Relaxed structures: Fm-3m ScN(100) on Pmc21 AlGaN2(010) [wurtzite (10-10)]

5 cells of ScN(100) on 3 of AlGaN2(010), with [011] along [100]; the film is strained by −1.4% and −4.1% in the plane and +1.5% along its normal. The learned potential PET-MAD placed the film on the substrate, for up to three pairs of terminations. DFT then relaxed up to 6 Å on each side of the interface, with the rest of the substrate held and the rest of the film rigid, and the same atoms of each slab alone.

The strained slab of Fm-3m ScN(100) alone (50 N and 50 Sc atoms), relaxed in r2SCAN+rVV10:
100
Lattice="3.1415 0 0 0 15.2632 0 0 0 33.6" pbc="T T F"
Sc 2.468 0.509 6.588
N 0.897 2.036 6.586
Sc 2.468 3.562 6.588
N 0.897 5.088 6.587
Sc 2.468 6.614 6.588
N 0.897 8.141 6.586
Sc 2.467 9.667 6.588
N 0.897 11.194 6.586
Sc 2.468 12.72 6.588
N 0.897 14.246 6.587
N 2.468 0.509 8.804
Sc 0.897 2.035 8.811
N 2.468 3.562 8.804
Sc 0.897 5.088 8.811
N 2.468 6.615 8.804
Sc 0.897 8.141 8.811
N 2.468 9.667 8.804
Sc 0.897 11.194 8.811
N 2.468 12.72 8.804
Sc 0.897 14.246 8.811
Sc 2.467 0.509 11.085
N 0.897 2.036 11.084
Sc 2.467 3.562 11.085
N 0.897 5.088 11.084
Sc 2.467 6.614 11.085
N 0.897 8.141 11.084
Sc 2.467 9.667 11.085
N 0.897 11.194 11.084
Sc 2.468 12.72 11.085
N 0.897 14.246 11.084
N 2.468 0.509 13.353
Sc 0.897 2.036 13.353
N 2.468 3.562 13.353
Sc 0.897 5.088 13.353
N 2.468 6.615 13.353
Sc 0.897 8.141 13.353
N 2.468 9.667 13.353
Sc 0.897 11.194 13.353
N 2.468 12.72 13.353
Sc 0.897 14.246 13.353
Sc 2.468 0.509 15.638
N 0.897 2.036 15.638
Sc 2.468 3.562 15.638
N 0.897 5.088 15.638
Sc 2.468 6.615 15.638
N 0.897 8.141 15.638
Sc 2.468 9.667 15.638
N 0.897 11.194 15.638
Sc 2.468 12.72 15.638
N 0.897 14.246 15.638
N 2.468 0.509 17.922
Sc 0.897 2.036 17.922
N 2.468 3.562 17.922
Sc 0.897 5.088 17.922
N 2.468 6.615 17.922
Sc 0.897 8.141 17.922
N 2.468 9.667 17.922
Sc 0.897 11.194 17.922
N 2.468 12.72 17.922
Sc 0.897 14.246 17.922
Sc 2.468 0.509 20.207
N 0.897 2.036 20.207
Sc 2.468 3.562 20.207
N 0.897 5.088 20.207
Sc 2.468 6.615 20.207
N 0.897 8.141 20.207
Sc 2.468 9.667 20.207
N 0.897 11.194 20.207
Sc 2.468 12.72 20.207
N 0.897 14.246 20.207
N 2.468 0.509 22.491
Sc 0.897 2.036 22.491
N 2.468 3.562 22.491
Sc 0.897 5.088 22.491
N 2.468 6.615 22.491
Sc 0.897 8.141 22.491
N 2.468 9.667 22.491
Sc 0.897 11.194 22.491
N 2.468 12.72 22.491
Sc 0.897 14.246 22.491
Sc 2.47 0.509 24.731
N 0.896 2.035 24.747
Sc 2.47 3.562 24.731
N 0.896 5.087 24.747
Sc 2.47 6.614 24.731
N 0.896 8.14 24.747
Sc 2.47 9.667 24.731
N 0.896 11.193 24.747
Sc 2.47 12.72 24.731
N 0.896 14.245 24.747
Sc 0.897 2.034 26.94
Sc 0.897 5.087 26.94
Sc 0.897 8.139 26.94
Sc 0.897 11.192 26.94
Sc 0.897 14.245 26.94
N 2.468 0.508 26.965
N 2.468 3.561 26.965
N 2.468 6.614 26.965
N 2.468 9.666 26.965
N 2.468 12.719 26.965
